Relaxed structures from a DFT study of the aqueous equilibrium [Co(H2O)6]²⁺ + C2F3O2⁻ ⇌ [Co(C2F3O2)(H2O)5]⁺ + H2O; ligand, in any protonation state: trifluoroacetate

They can include metastable forms and fragments. Learned potentials proposed many of the starting structures.

A dissolved species (2 C, 1 Co, 3 F, 10 H and 7 O atoms, charge +1, quartet), relaxed in B3LYP-D4 in a continuum of water:
23
pbc="F F F"
Co 0.214 0.286 -0.758
O -0.36 -0.999 0.79
C -0.621 -0.718 1.988
C -1.073 -1.957 2.825
F -0.064 -2.845 2.94
F -1.464 -1.627 4.063
F -2.101 -2.593 2.23
O -0.556 0.374 2.571
O 0.305 -1.369 -2.08
O -1.808 0.618 -1.31
O 0.179 1.957 0.545
O 2.24 -0.121 -0.213
O 0.784 1.506 -2.415
H -0.105 1.569 1.414
H 0.7 2.463 -2.271
H -1.944 1.073 -2.157
H 2.916 0.219 -0.822
H 0.386 -1.152 -3.023
H 1.014 -2.006 -1.897
H -2.344 1.107 -0.663
H -0.481 2.632 0.319
H 2.494 0.208 0.664
H 1.688 1.373 -2.743

A dissolved species (2 C, 1 Co, 3 F, 8 H and 6 O atoms, charge +1, quartet), relaxed in B3LYP-D4 in a continuum of water:
20
pbc="F F F"
Co -0.086 0.642 0.204
O 1.212 -1.134 0.412
C 0.443 -1.737 -0.37
C 0.739 -3.217 -0.729
F 0.701 -3.403 -2.059
F -0.188 -4.024 -0.178
F 1.939 -3.615 -0.29
O -0.577 -1.216 -0.879
O 0.739 1.977 1.586
O -1.398 -0.016 1.706
O 1.317 1.308 -1.224
O -1.507 1.961 -0.582
H -1.324 2.913 -0.517
H -2.022 0.641 2.057
H 1.079 2.112 -1.714
H 0.152 2.655 1.96
H 1.542 2.445 1.304
H -1.932 -0.799 1.49
H -2.423 1.845 -0.281
H 1.595 0.663 -1.895

A dissolved species (2 C, 1 Co, 3 F, 10 H and 7 O atoms, charge +1, quartet), relaxed in B3LYP-D4 in a continuum of water:
23
pbc="F F F"
Co 0.348 0.236 -0.741
O -0.704 -0.896 0.675
C -1.007 -0.589 1.853
C -1.777 -1.682 2.66
F -2.095 -2.754 1.923
F -1.027 -2.11 3.697
F -2.92 -1.185 3.169
O -0.772 0.459 2.479
O 0.236 -1.389 -2.097
O -1.446 1.027 -1.549
O 0.502 1.866 0.603
O 2.134 -0.625 0.057
O 1.414 1.293 -2.258
H 0.038 1.541 1.42
H 1.513 2.247 -2.106
H -1.363 1.475 -2.406
H 2.95 -0.414 -0.425
H 0.521 -1.2 -3.005
H 0.72 -2.188 -1.833
H -1.923 1.648 -0.975
H 0.034 2.668 0.323
H 2.315 -0.396 0.983
H 2.311 0.967 -2.443

A dissolved species (2 C, 1 Co, 3 F, 10 H and 7 O atoms, charge +1, quartet), relaxed in B3LYP-D4 in a continuum of water:
23
pbc="F F F"
Co -0.641 -0.141 0.507
O 0.821 0.665 -0.754
C 1.825 0.064 -1.215
C 2.646 0.908 -2.241
F 3.893 0.445 -2.402
F 2.041 0.873 -3.449
F 2.735 2.198 -1.875
O 2.221 -1.09 -0.994
O 0.373 -1.986 0.734
O -1.654 1.721 0.275
O 0.312 0.655 2.229
O -2.228 -0.873 1.717
O -1.542 -0.979 -1.235
H -1.793 -0.339 -1.922
H -0.033 0.358 3.087
H -2.242 -1.837 1.835
H 0.709 -2.16 1.627
H -2.495 1.798 0.753
H -1.85 1.983 -0.64
H -2.333 -1.521 -1.084
H -2.278 -0.502 2.613
H 1.17 -1.865 0.154
H 0.342 1.624 2.281

A dissolved species with 12 outer waters (2 C, 1 Co, 3 F, 34 H and 19 O atoms, charge +1, quartet), relaxed in B3LYP-D4 in a continuum of water:
59
pbc="F F F"
Co 0.056 -0.672 0.186
O 1.826 -0.39 -0.966
C 2.567 -1.283 -1.458
C 3.736 -0.729 -2.335
F 4.219 -1.653 -3.176
F 3.361 0.332 -3.067
F 4.753 -0.33 -1.54
O 2.517 -2.51 -1.308
O 0.587 -2.724 0.538
O -0.57 1.329 -0.228
O 0.965 -0.002 1.982
O -1.777 -1.012 1.251
O -0.956 -1.396 -1.578
H -1.536 -0.679 -1.94
H 0.26 0.239 2.638
H -2.044 -1.953 1.183
H 1.017 -2.804 1.427
H -1.076 1.765 0.502
H -1.167 1.333 -1.019
H -1.537 -2.142 -1.331
H -1.719 -0.747 2.199
H 1.307 -2.875 -0.126
H 1.57 0.784 1.9
O -1.534 0.568 6.197
H -0.707 0.398 6.676
H -2.156 -0.09 6.546
O -0.271 1.155 -4.478
H 0.416 1.809 -4.203
H 0.136 0.267 -4.351
O 1.848 2.375 -0.982
H 2.099 1.437 -1.125
H 0.908 2.259 -0.712
O -1.227 0.43 3.466
H -1.344 0.48 4.444
H -1.611 1.245 3.074
O -3.904 0.662 0.526
H -3.226 -0.026 0.715
H -4.695 0.375 1.006
O 1.599 3.032 -3.656
H 1.247 3.931 -3.739
H 1.7 2.883 -2.684
O -2.009 0.921 -2.47
H -1.435 1.086 -3.272
H -2.909 1.198 -2.694
O -2.163 2.362 1.744
H -2.958 1.915 1.358
H -2.375 3.306 1.797
O -1.991 -3.511 0.108
H -1.024 -3.546 0.284
H -2.325 -4.412 0.227
O 2.657 2.076 1.661
H 2.443 2.852 2.201
H 2.444 2.338 0.735
O 0.65 -1.408 -3.905
H 0.113 -1.552 -3.096
H 0.355 -2.089 -4.527
O 1.861 -2.442 2.915
H 1.648 -1.494 2.75
H 1.382 -2.673 3.726
